Relaxed structures: R-3m RbNdO2(10-14) on F-43m GaP(110)

3 cells of RbNdO2(10-14) on 4 of GaP(110), with [20-2-1] along [1-10]; the film is strained by −0.3% and −0.9% in the plane and +0.8% along its normal. The learned potential PET-MAD placed the film on the substrate, for up to three pairs of terminations. DFT then relaxed up to 6 Å on each side of the interface, with the rest of the substrate held and the rest of the film rigid, and the same atoms of each slab alone.

The interface (40 Ga, 21 Nd, 42 O, 40 P and 21 Rb atoms), relaxed in r2SCAN+rVV10:
164
Lattice="7.6854 0 0 0 10.8689 0 0 0 50.4" pbc="T T F"
P 3.837 1.202 6.609
P 7.679 1.202 6.609
P 3.837 6.637 6.609
P 7.679 6.637 6.609
Ga 1.916 2.338 7.209
Ga 5.758 2.338 7.209
Ga 1.916 7.773 7.209
Ga 5.758 7.773 7.209
Ga -0.001 0.001 8.659
Ga 3.842 0.001 8.659
P 1.919 4.078 8.744
P 5.762 4.078 8.744
Ga -0.001 5.435 8.659
Ga 3.842 5.435 8.659
P 1.919 9.512 8.744
P 5.762 9.512 8.744
P -0.001 1.336 10.636
P 3.842 1.336 10.636
P -0.001 6.77 10.636
P 3.842 6.77 10.636
Ga 1.922 2.704 10.673
Ga 5.765 2.704 10.673
Ga 1.922 8.138 10.673
Ga 5.765 8.138 10.673
Ga 0 0 12.572
Ga 3.843 0 12.572
P 1.921 4.076 12.572
P 5.764 4.076 12.572
Ga 0 5.434 12.572
Ga 3.843 5.434 12.572
P 1.921 9.51 12.572
P 5.764 9.51 12.572
P 0 1.359 14.493
P 3.843 1.359 14.493
Ga 1.921 2.717 14.493
Ga 5.764 2.717 14.493
P 0 6.793 14.493
P 3.843 6.793 14.493
Ga 1.921 8.152 14.493
Ga 5.764 8.152 14.493
Ga 0 0 16.415
Ga 3.843 0 16.415
P 1.921 4.076 16.415
P 5.764 4.076 16.415
Ga 0 5.434 16.415
Ga 3.843 5.434 16.415
P 1.921 9.51 16.415
P 5.764 9.51 16.415
P 0 1.359 18.336
P 3.843 1.359 18.336
Ga 1.921 2.717 18.336
Ga 5.764 2.717 18.336
P 0 6.793 18.336
P 3.843 6.793 18.336
Ga 1.921 8.152 18.336
Ga 5.764 8.152 18.336
Ga 3.837 10.841 20.222
Ga 7.673 10.836 20.22
P 1.928 4.087 20.255
P 5.75 4.091 20.251
Ga 7.685 5.438 20.258
Ga 3.836 5.475 20.33
P 1.916 9.48 20.281
P 5.751 9.473 20.271
P 3.836 1.379 22.126
P 7.672 1.402 22.094
Ga 1.922 2.736 22.187
Ga 5.737 2.766 22.2
P 7.683 6.807 22.213
Ga 1.959 8.13 22.244
Ga 5.718 8.113 22.223
P 3.829 6.728 22.366
Ga 0.015 10.547 23.595
Ga 7.644 5.027 23.723
Ga 3.846 10.54 23.665
P 1.875 3.882 24.194
P 5.712 3.913 24.213
P 5.786 9.425 24.207
P 1.914 9.424 24.288
Ga 3.773 5.297 24.402
O 3.606 5.87 26.152
Rb 6.06 7.574 26.939
Rb 6.102 0.398 27.046
Nd 2.18 7.681 27.202
O 3.731 2.159 27.299
Nd 2.18 3.863 27.253
Rb 6.09 3.907 27.32
O 3.74 9.373 27.318
Nd 2.316 0.325 27.37
O 0.689 5.772 27.528
O 0.65 9.387 27.541
O 0.678 2.159 27.561
O 2.151 7.561 29.545
O 2.159 3.985 29.598
O 2.118 0.327 29.659
Nd 0.558 2.146 29.933
Nd 0.573 5.78 29.879
Nd 0.526 9.383 29.895
Rb 4.409 9.395 29.945
Rb 4.398 2.126 29.974
Rb 4.439 5.805 29.956
O 6.699 0.343 30.186
O 6.682 3.964 30.186
O 6.674 7.564 30.187
O 0.513 2.108 32.328
O 0.513 5.731 32.328
O 0.513 9.354 32.328
Rb 2.748 0.361 32.595
Nd 6.594 0.356 32.593
Rb 2.748 3.984 32.595
Nd 6.594 3.979 32.593
Rb 2.748 7.607 32.595
Nd 6.594 7.602 32.593
O 4.981 2.229 32.858
O 4.981 5.852 32.858
O 4.981 9.475 32.858
O 6.51 0.296 34.995
O 6.51 3.919 34.995
O 6.51 7.542 34.995
Rb 1.059 2.173 35.262
Nd 4.905 2.168 35.26
Rb 1.059 5.796 35.262
Nd 4.905 5.791 35.26
Rb 1.059 9.419 35.262
Nd 4.905 9.414 35.26
O 3.293 0.418 35.525
O 3.293 4.041 35.525
O 3.293 7.664 35.525
O 4.822 2.108 37.662
O 4.822 5.731 37.662
O 4.822 9.354 37.662
Nd 3.217 0.356 37.927
Rb 7.056 0.361 37.929
Nd 3.217 3.979 37.927
Rb 7.056 3.984 37.929
Nd 3.217 7.602 37.927
Rb 7.056 7.607 37.929
O 1.605 2.229 38.192
O 1.605 5.852 38.192
O 1.605 9.475 38.192
O 3.084 0.378 40.388
O 3.084 4.001 40.388
O 3.084 7.623 40.388
Nd 1.523 2.191 40.7
Rb 5.301 2.19 40.653
Nd 1.523 5.814 40.7
Rb 5.301 5.813 40.653
Nd 1.523 9.437 40.7
Rb 5.301 9.436 40.653
O 7.58 0.381 40.953
O 7.58 4.004 40.953
O 7.58 7.627 40.953
O 1.321 2.19 43.097
O 1.321 5.813 43.097
O 1.321 9.436 43.097
Nd 7.338 0.383 43.3
Nd 7.338 4.006 43.3
Nd 7.338 7.629 43.3
O 5.859 2.191 43.427
O 5.859 5.813 43.427
O 5.859 9.436 43.427
Rb 3.571 0.382 43.667
Rb 3.571 4.005 43.667
Rb 3.571 7.628 43.667

The strained slab of R-3m RbNdO2(10-14) alone (21 Nd, 42 O and 21 Rb atoms), relaxed in r2SCAN+rVV10:
84
Lattice="7.6854 0 0 0 10.8689 0 0 0 30.24" pbc="T T F"
Rb 6.08 0.332 6.864
Rb 6.08 3.955 6.865
Rb 6.079 7.578 6.864
O 3.752 2.143 7.071
O 3.752 5.766 7.071
O 3.752 9.389 7.071
Nd 2.29 0.332 7.258
Nd 2.29 3.955 7.258
Nd 2.29 7.578 7.258
O 0.654 2.143 7.387
O 0.654 5.766 7.387
O 0.654 9.389 7.387
O 2.079 0.332 9.521
O 2.079 3.955 9.521
O 2.079 7.578 9.521
Nd 0.463 2.143 9.757
Rb 4.377 2.148 9.808
Nd 0.463 5.766 9.757
Rb 4.377 5.771 9.808
Nd 0.463 9.389 9.757
Rb 4.377 9.394 9.808
O 6.619 0.332 10.04
O 6.619 3.954 10.04
O 6.619 7.577 10.04
O 0.423 2.105 12.187
O 0.423 5.728 12.187
O 0.423 9.351 12.187
Rb 2.657 0.358 12.455
Nd 6.503 0.353 12.452
Rb 2.657 3.981 12.455
Nd 6.503 3.976 12.452
Rb 2.657 7.604 12.455
Nd 6.503 7.599 12.452
O 4.891 2.226 12.718
O 4.891 5.849 12.718
O 4.891 9.472 12.718
O 6.42 0.293 14.854
O 6.42 3.916 14.854
O 6.42 7.539 14.854
Rb 0.969 2.17 15.122
Nd 4.815 2.165 15.119
Rb 0.969 5.793 15.122
Nd 4.815 5.788 15.119
Rb 0.969 9.416 15.122
Nd 4.815 9.411 15.119
O 3.202 0.415 15.385
O 3.202 4.038 15.385
O 3.202 7.66 15.385
O 4.731 2.105 17.521
O 4.731 5.728 17.521
O 4.731 9.351 17.521
Nd 3.126 0.353 17.786
Rb 6.965 0.358 17.789
Nd 3.126 3.976 17.786
Rb 6.965 3.981 17.789
Nd 3.126 7.599 17.786
Rb 6.965 7.604 17.789
O 1.514 2.226 18.052
O 1.514 5.849 18.052
O 1.514 9.472 18.052
O 2.994 0.374 20.247
O 2.994 3.998 20.247
O 2.994 7.62 20.247
Rb 5.21 2.187 20.512
Rb 5.21 5.81 20.512
Rb 5.21 9.433 20.512
Nd 1.433 2.188 20.559
Nd 1.433 5.811 20.559
Nd 1.433 9.434 20.559
O 7.489 0.378 20.812
O 7.489 4.001 20.812
O 7.489 7.624 20.812
O 1.23 2.187 22.957
O 1.23 5.81 22.957
O 1.23 9.433 22.957
Nd 7.247 0.38 23.16
Nd 7.247 4.003 23.16
Nd 7.247 7.626 23.16
O 5.768 2.187 23.286
O 5.768 5.81 23.286
O 5.768 9.433 23.286
Rb 3.481 0.379 23.526
Rb 3.481 4.002 23.526
Rb 3.481 7.625 23.526
